Relaxed point defects in Sr3LaCo2O8 (Amm2)

Each is one defect in a periodic cell, named by the atoms that it adds and removes. Nearby atoms may have rearranged, and its site needn't be the most stable one. Unless it was free, the lattice is the bulk crystal's, which may come from another functional.

One interstitial O atom (Co8La4O33Sr12), relaxed in r2SCAN+U with the lattice free:
57
Lattice="0.0646 5.3826 -12.6344 -5.3035 10.7237 -12.6243 0.2312 21.5489 -25.2605" pbc="T T T"
O -5.017 34.955 -46.739
Co -5.056 32.269 -42.461
O -3.687 30.924 -42.44
Sr -5.067 29.538 -40.588
O -2.32 29.758 -40.393
Sr -2.412 29.606 -37.906
O -3.83 25.502 -36.081
O -3.717 28.227 -36.073
O -1.11 25.599 -36.015
Co -2.411 26.924 -35.992
La -2.462 24.219 -34.303
O -5.122 24.22 -34.109
O -2.444 26.897 -34.001
O -2.46 24.195 -31.966
O -5.118 26.908 -31.735
Sr -5.142 24.188 -31.563
Sr -2.43 26.921 -31.587
O -3.801 20.152 -29.786
O -1.055 20.222 -29.828
O -1.141 22.896 -29.791
Co -2.44 24.234 -29.819
O -3.849 22.788 -29.714
La -2.407 21.464 -28.128
O 0.223 21.525 -27.849
O -2.48 18.88 -27.735
O -3.327 22.037 -26.11
O -2.136 21.472 -25.499
O 0.133 18.913 -25.367
Sr -2.521 18.84 -25.256
Sr -5.147 16.124 -25.232
Sr -0.04 16.138 -25.211
Co 0.19 18.866 -23.467
O -3.947 14.712 -23.413
O -1.255 14.816 -23.416
Co -2.561 16.143 -23.435
O -3.85 17.47 -23.429
O -1.152 17.576 -23.398
La -2.579 13.461 -21.673
Sr -5.24 16.119 -21.626
Sr 0.17 16.17 -21.648
O -2.552 16.134 -21.396
O -2.578 13.444 -19.333
O -5.214 16.141 -19.11
Sr -2.543 16.146 -18.968
Sr -5.268 13.42 -18.937
O -1.206 9.474 -17.229
Co 0.103 10.775 -17.199
O -1.264 12.124 -17.182
Co -2.557 13.433 -17.199
O -3.974 12.023 -17.119
Sr 0.088 8.1 -15.366
La -2.588 10.724 -15.403
O -0.036 10.748 -15.259
O -2.643 10.771 -12.997
O 0.054 8.076 -12.75
Co 0.077 8.094 -10.831
O -1.243 6.804 -10.72

One interstitial N atom (Co16La8NO64Sr24, net moment 1 μB), relaxed in r2SCAN+U with the lattice free:
113
Lattice="0.0903 10.8091 -0.0002 10.7447 -5.3145 -0.0003 5.2597 -16.1683 -12.5787" pbc="T T T"
Sr 10.643 -16.122 -12.557
Sr 16.035 -15.948 -12.555
Sr 16.06 -10.865 -12.553
Sr 10.697 -10.707 -12.558
Co 13.338 -16.095 -10.789
O 6.639 -14.808 -10.8
O 12.039 -14.768 -10.773
O 9.355 -14.704 -10.751
Co 10.68 -13.41 -10.791
O 6.602 -12.153 -10.764
O 9.312 -12.047 -10.765
O 14.683 -12.026 -10.755
Co 7.99 -10.738 -10.797
Co 13.39 -10.679 -10.801
O 6.692 -9.405 -10.763
O 12.074 -9.367 -10.776
O 9.387 -9.301 -10.752
O 14.779 -9.259 -10.798
Co 5.317 -8.062 -10.779
Co 10.703 -8.007 -10.793
O 6.64 -6.769 -10.752
O 9.338 -6.651 -10.757
Co 8.027 -5.314 -10.82
O 14.631 -17.404 -10.735
O 14.74 -14.663 -10.741
Co 5.256 -13.44 -10.749
O 11.997 -12.117 -10.744
O 12.026 -6.713 -10.745
La 7.936 -13.442 -9.012
La 13.367 -13.398 -9.015
Sr 5.296 -10.77 -8.966
Sr 10.688 -10.706 -8.989
La 8.016 -8.023 -9.021
La 13.422 -7.993 -9.003
Sr 5.343 -5.327 -8.981
Sr 10.729 -5.306 -8.988
O 10.68 -13.413 -8.823
O 5.322 -8.056 -8.819
O 10.708 -8.011 -8.822
O 7.989 -10.736 -8.738
O 13.398 -10.657 -8.74
O 8.027 -5.318 -8.742
O 13.422 -5.263 -8.727
O 5.374 -2.665 -8.704
O 13.377 -13.39 -6.672
O 8.001 -8.031 -6.671
O 13.401 -7.985 -6.661
O 8.059 -2.625 -6.667
O 10.694 -10.69 -6.458
O 10.739 -5.305 -6.457
O 5.347 -5.351 -6.431
O 5.381 0.06 -6.423
Sr 7.98 -10.725 -6.306
Sr 13.396 -10.677 -6.304
Sr 5.324 -8.05 -6.277
Sr 10.714 -8.005 -6.288
Sr 8.029 -5.329 -6.307
Sr 13.434 -5.285 -6.296
Sr 5.353 -2.648 -6.257
Sr 10.758 -2.608 -6.32
Co 8.042 -2.624 -4.551
Co 10.779 0.11 -4.557
O 12.014 -9.419 -4.475
O 9.321 -9.347 -4.507
Co 8.014 -8.03 -4.531
O 6.712 -6.706 -4.488
O 12.1 -6.668 -4.507
O 4.026 -6.639 -4.488
O 9.405 -6.605 -4.508
Co 5.342 -5.349 -4.524
Co 10.732 -5.32 -4.548
O 6.665 -4.058 -4.46
O 3.967 -3.993 -4.483
O 9.359 -3.952 -4.531
O 12.065 -4.018 -4.487
Co 2.661 -2.669 -4.517
O 6.746 -1.302 -4.484
O 12.154 -1.253 -4.542
O 9.435 -1.173 -4.532
Co 5.382 0.058 -4.516
O 6.712 1.347 -4.465
O 4.021 1.413 -4.491
Co 2.734 2.74 -4.543
O 4.05 -1.228 -4.449
Sr 10.731 -2.572 -2.922
Sr 10.709 -8.018 -2.732
La 8.053 -5.324 -2.741
Sr 5.35 -2.648 -2.707
La 2.67 0.039 -2.721
La 8.086 0.072 -2.733
Sr 5.424 2.762 -2.713
La 2.733 5.415 -2.737
O 10.712 -5.359 -2.584
O 10.769 0.089 -2.558
O 5.335 -5.351 -2.533
O 2.653 -2.659 -2.453
O 8.072 -2.626 -2.459
O 5.389 0.06 -2.531
O 2.77 2.796 -2.483
O 8.12 2.778 -2.456
O 0.574 2.043 -0.716
O 2.744 -0.017 -0.376
O 8.077 0.08 -0.376
O 2.736 5.434 -0.376
O 8.128 5.469 -0.379
O 5.358 -2.647 -0.142
N 10.626 -2.407 -0.098
O 5.428 2.761 -0.14
O 10.798 2.777 -0.142
Sr 7.952 -2.619 -0.004
Sr 2.867 2.752 -0.011
Sr 8.08 2.77 -0.006
Sr 2.783 8.134 -0.007

One interstitial S atom (Co16La8O64SSr24), relaxed in r2SCAN+U with the lattice free:
113
Lattice="0.0984 10.8267 0.0673 10.7649 -5.3158 0.0344 5.1802 -16.269 -12.8187" pbc="T T T"
Sr 5.229 -16.242 -12.789
Sr 13.383 -13.442 -12.723
Sr 5.293 -10.83 -12.73
Sr 10.671 -10.823 -12.749
Sr 13.646 -18.95 -12.541
Sr 10.571 -15.891 -12.47
O 6.636 -14.893 -10.961
Co 7.998 -10.756 -10.984
O 6.686 -9.451 -10.963
O 9.392 -9.305 -10.991
Co 5.301 -8.109 -10.979
O 9.367 -6.677 -10.961
O 11.962 -17.571 -10.888
O 14.688 -17.477 -10.872
Co 13.361 -16.155 -10.917
O 12.045 -14.78 -10.866
O 14.742 -14.712 -10.881
Co 5.3 -13.534 -10.942
Co 10.664 -13.411 -10.907
O 6.653 -12.207 -10.938
O 11.989 -12.151 -10.924
O 9.318 -12.059 -10.937
O 14.684 -12.078 -10.909
Co 13.382 -10.748 -10.872
O 12.091 -9.395 -10.947
O 6.632 -6.826 -10.936
Co 8.001 -5.389 -10.887
O 9.296 -14.697 -10.815
Co 10.716 -8.029 -10.761
O 14.799 -9.362 -10.729
La 7.934 -13.426 -9.215
Sr 5.303 -10.816 -9.188
La 13.372 -13.452 -9.138
Sr 10.665 -10.727 -9.101
La 7.997 -8.09 -9.145
La 13.397 -8.028 -9.077
Sr 5.332 -5.428 -9.119
O 5.309 -8.102 -8.994
Sr 10.721 -5.339 -8.986
O 10.684 -13.4 -8.949
O 8.021 -10.75 -8.887
O 5.423 -2.707 -8.899
O 13.321 -10.798 -8.834
O 8.017 -5.508 -8.84
O 13.408 -5.331 -8.793
O 10.685 -8.074 -8.742
O 13.389 -13.503 -6.754
O 13.386 -8.029 -6.757
O 8.128 -2.702 -6.764
O 7.953 -8.13 -6.746
O 5.411 0.045 -6.706
O 5.315 -5.508 -6.591
O 10.619 -10.801 -6.511
O 10.67 -5.234 -6.486
Sr 5.303 -2.697 -6.494
Sr 7.961 -10.756 -6.427
Sr 13.301 -10.812 -6.399
Sr 5.284 -8.192 -6.432
Sr 8.049 -5.437 -6.403
Sr 13.408 -5.297 -6.361
Sr 10.653 -8.017 -6.323
Sr 10.79 -2.632 -6.303
O 3.843 -4.18 -4.767
Co 8.04 -2.669 -4.814
Co 5.286 -5.496 -4.719
O 6.672 -4.202 -4.654
Co 2.545 -2.714 -4.733
Co 5.363 -0.038 -4.728
O 9.309 -9.383 -4.562
O 11.959 -9.443 -4.57
Co 7.967 -8.099 -4.626
O 3.941 -6.823 -4.643
O 6.635 -6.841 -4.598
O 12.049 -6.67 -4.59
O 6.709 -1.448 -4.623
O 3.985 -1.314 -4.638
O 9.339 -6.619 -4.489
Co 10.711 -5.294 -4.525
O 12.138 -3.966 -4.477
O 12.082 -1.228 -4.467
Co 10.747 0.069 -4.53
Co 2.711 2.652 -4.52
O 9.376 -1.231 -4.376
O 9.315 -3.906 -4.284
O 4.08 1.239 -4.251
O 6.697 1.226 -4.327
Sr 5.116 -2.948 -3.255
Sr 10.724 -8.005 -2.755
La 8.019 -5.491 -2.795
La 2.578 -0.104 -2.767
La 2.674 5.405 -2.76
O 5.264 -5.474 -2.716
Sr 10.892 -2.608 -2.683
La 8.234 0.21 -2.678
Sr 5.372 2.793 -2.701
O 2.591 -2.721 -2.596
O 10.828 -5.354 -2.51
O 10.751 0.12 -2.496
O 2.7 2.832 -2.456
O 8.092 2.77 -2.404
O 7.336 -2.44 -1.977
O 5.598 -0.724 -1.948
S 6.269 -1.796 -1.056
O 5.22 -2.871 -0.806
O 2.759 0.072 -0.425
O 2.79 5.487 -0.385
O 8.219 5.536 -0.384
O 8.251 0.203 -0.318
O 10.857 -2.59 -0.127
O 5.453 2.821 -0.067
O 10.881 2.842 -0.055
Sr 2.71 2.786 0.031
Sr 2.757 8.171 0.021

One interstitial Al atom (AlCo16La8O64Sr24, net moment 3 μB), relaxed in r2SCAN+U with the lattice free:
113
Lattice="0.0792 10.8629 -0.0139 10.7861 -5.3526 0.0194 5.2794 -16.2387 -12.5832" pbc="T T T"
Sr 13.351 -13.55 -12.567
Sr 5.353 -10.843 -12.57
Sr 8.037 -8.069 -12.56
Sr 10.663 -16.182 -12.537
Sr 10.811 -10.654 -12.522
Sr 8.402 -13.085 -12.446
Sr 15.772 -11.201 -12.366
O 6.589 -14.892 -11.42
Co 5.343 -13.582 -10.918
Co 8.029 -5.337 -10.87
O 12.084 -17.523 -10.78
Co 13.414 -16.231 -10.802
O 12.056 -14.793 -10.757
O 9.367 -14.716 -10.766
O 6.707 -12.262 -10.766
O 6.656 -9.456 -10.754
O 14.798 -9.483 -10.808
O 12.115 -9.309 -10.764
Co 10.753 -8.003 -10.802
O 14.77 -17.674 -10.735
O 14.751 -14.94 -10.747
Co 10.762 -13.438 -10.733
O 12.13 -12.096 -10.673
Co 8.058 -10.753 -10.738
Co 13.4 -10.762 -10.671
O 9.415 -9.315 -10.743
Co 5.322 -8.212 -10.733
O 6.636 -6.83 -10.704
O 9.42 -6.712 -10.748
O 14.692 -12.305 -10.571
O 9.516 -12.051 -10.625
La 13.408 -13.601 -8.993
La 8.026 -13.542 -9
Sr 5.355 -10.888 -8.996
La 8.047 -8.107 -9.04
La 13.473 -8.05 -9.034
Sr 5.352 -5.435 -8.961
Sr 10.748 -5.328 -9.046
Sr 10.741 -10.693 -8.945
O 5.511 -2.825 -8.896
O 10.768 -13.494 -8.765
O 5.346 -8.231 -8.759
O 10.793 -8.019 -8.809
O 7.93 -5.159 -8.794
O 8.029 -10.704 -8.692
O 13.442 -10.616 -8.674
O 13.509 -5.345 -8.73
O 8.102 -2.628 -6.657
O 13.451 -13.458 -6.631
O 8.086 -8.011 -6.635
O 13.49 -8.023 -6.644
O 10.713 -5.394 -6.633
O 10.761 -10.784 -6.413
O 5.328 -5.459 -6.409
O 5.4 0.046 -6.441
Sr 8.037 -10.77 -6.285
Sr 5.384 -8.122 -6.262
Sr 10.754 -8.014 -6.298
Sr 2.661 -5.395 -6.296
Sr 8.08 -5.368 -6.332
Sr 13.477 -5.373 -6.33
Sr 5.399 -2.694 -6.298
Sr 10.758 -2.627 -6.316
Co 10.777 -5.326 -4.67
Co 2.695 2.726 -4.696
O 12.111 -4.035 -4.553
Co 2.681 -2.69 -4.578
Co 8.076 -2.644 -4.554
O 12.068 -9.464 -4.474
O 9.388 -9.385 -4.506
Co 8.087 -8.055 -4.49
O 6.755 -6.75 -4.451
O 12.151 -6.711 -4.466
Co 5.359 -5.401 -4.51
O 6.674 -4.089 -4.518
O 3.993 -4.03 -4.514
O 9.39 -3.969 -4.496
O 4.108 -1.279 -4.514
O 6.777 -1.315 -4.515
O 9.469 -1.175 -4.494
Co 5.419 0.045 -4.539
Co 10.822 0.104 -4.533
O 6.741 1.348 -4.489
O 12.226 -1.284 -4.436
O 4.016 1.44 -4.446
O 4.092 4.146 -4.358
O 9.478 -6.598 -4.283
Sr 10.726 -2.566 -2.828
La 2.74 -0.041 -2.843
La 2.745 5.586 -2.755
Sr 10.768 -8.107 -2.673
La 8.012 -5.306 -2.724
Sr 5.396 -2.653 -2.703
La 8.109 0.081 -2.73
Sr 5.494 2.749 -2.704
O 5.426 0.039 -2.555
O 10.816 0.126 -2.558
O 5.399 -5.348 -2.537
O 2.681 -2.749 -2.468
O 8.051 -2.684 -2.479
O 8.123 2.694 -2.452
O 2.346 2.311 -1.95
O 11.122 -4.979 -1.883
Al 1.323 1.375 -0.752
O 2.668 0.022 -0.435
O 8.125 0.028 -0.394
O 8.089 5.414 -0.415
O 2.815 5.529 -0.417
O 10.851 -2.606 -0.303
O 5.405 -2.625 -0.156
O 10.789 2.658 -0.126
O 5.521 2.861 -0.145
Sr 8.104 -2.674 -0.008

One interstitial Mg atom (Co16La8MgO64Sr24), relaxed in r2SCAN+U with the lattice free:
113
Lattice="0.0757 10.8256 -0.0031 10.763 -5.3374 0.0003 5.2882 -16.1972 -12.625" pbc="T T T"
Sr 13.425 -18.778 -12.614
Sr 10.681 -16.079 -12.623
Sr 5.335 -10.821 -12.611
Sr 16.067 -10.824 -12.586
Sr 7.68 -13.812 -12.525
Sr 11.061 -10.358 -12.449
O 9.369 -12.054 -11.306
Co 10.674 -13.389 -10.956
Co 8.04 -10.796 -10.896
O 14.741 -17.549 -10.794
O 12.024 -17.409 -10.77
Co 13.375 -16.101 -10.847
O 14.729 -14.819 -10.829
O 9.282 -14.745 -10.786
Co 5.277 -13.546 -10.786
O 6.665 -12.272 -10.768
O 14.768 -12.185 -10.79
O 12.094 -11.997 -10.82
O 6.703 -9.496 -10.792
O 14.765 -9.39 -10.757
O 9.439 -9.297 -10.767
Co 5.342 -8.149 -10.832
Co 10.762 -7.936 -10.789
O 6.701 -6.861 -10.758
O 9.39 -6.651 -10.848
Co 8.051 -5.403 -10.766
O 12.026 -14.681 -10.737
Co 13.471 -10.72 -10.744
O 12.157 -9.197 -10.656
O 6.654 -4.133 -10.722
La 8.076 -13.465 -9.003
La 13.371 -13.433 -9.044
Sr 5.326 -10.832 -9.025
Sr 10.742 -10.742 -8.982
La 8.072 -8.061 -9.046
La 13.471 -7.934 -9.018
Sr 5.355 -5.442 -9.005
Sr 10.755 -5.23 -9.002
O 5.324 -8.183 -8.854
O 8.134 -10.901 -8.844
O 10.705 -7.909 -8.83
O 8.097 -5.43 -8.751
O 13.472 -5.31 -8.762
O 5.326 -2.686 -8.836
O 10.573 -13.309 -8.721
O 13.426 -10.813 -8.744
O 13.388 -13.461 -6.669
O 8.045 -8.098 -6.706
O 13.429 -8.01 -6.678
O 8.037 -2.698 -6.66
O 5.409 -5.346 -6.626
O 10.726 -10.732 -6.454
O 5.403 0.029 -6.474
O 10.796 -5.273 -6.424
Sr 5.361 -8.084 -6.339
Sr 10.744 -8.007 -6.299
Sr 2.68 -5.383 -6.342
Sr 8.036 -5.348 -6.317
Sr 5.392 -2.718 -6.308
Sr 10.77 -2.613 -6.261
Sr 8.105 0.027 -6.335
Sr 2.702 0.051 -6.308
Co 8.064 -8.07 -4.571
O 4.035 -6.674 -4.572
Co 5.355 -5.393 -4.62
Co 2.683 -2.669 -4.581
Co 5.405 0.015 -4.561
Co 10.784 0.086 -4.558
Co 2.752 2.758 -4.585
O 9.354 -9.392 -4.533
O 12.018 -9.421 -4.514
O 6.759 -6.759 -4.515
O 12.137 -6.674 -4.517
O 9.455 -6.624 -4.517
Co 10.77 -5.318 -4.521
O 3.973 -3.996 -4.509
O 9.381 -3.972 -4.463
Co 8.057 -2.67 -4.503
O 4.079 -1.261 -4.508
O 6.757 -1.349 -4.525
O 12.175 -1.285 -4.487
O 9.463 -1.211 -4.502
O 6.758 1.286 -4.527
O 4.017 1.396 -4.489
O 12.112 -4.017 -4.369
O 6.672 -4.116 -4.339
Sr 5.506 2.674 -2.864
La 2.709 -0.061 -2.752
La 2.682 5.516 -2.846
Sr 10.73 -8.049 -2.717
La 8.097 -5.408 -2.736
Sr 5.365 -2.672 -2.696
Sr 10.763 -2.613 -2.71
La 8.103 0.039 -2.748
O 5.409 0 -2.58
O 10.762 0.089 -2.566
O 10.728 -5.367 -2.535
O 2.677 -2.615 -2.467
O 8.174 2.783 -2.485
O 8.095 -2.569 -2.443
O 2.917 3.014 -2.22
O 5.158 5.286 -2.115
Mg 4.125 4.077 -0.866
O 2.615 -0.037 -0.396
O 8.088 0.073 -0.364
O 5.455 2.689 -0.403
O 2.657 5.454 -0.426
O 8.199 5.527 -0.385
O 10.732 -2.72 -0.127
O 5.451 -2.557 -0.108
O 10.832 2.723 -0.14
Sr 8.073 2.767 -0.023
Sr 2.749 8.127 -0.006
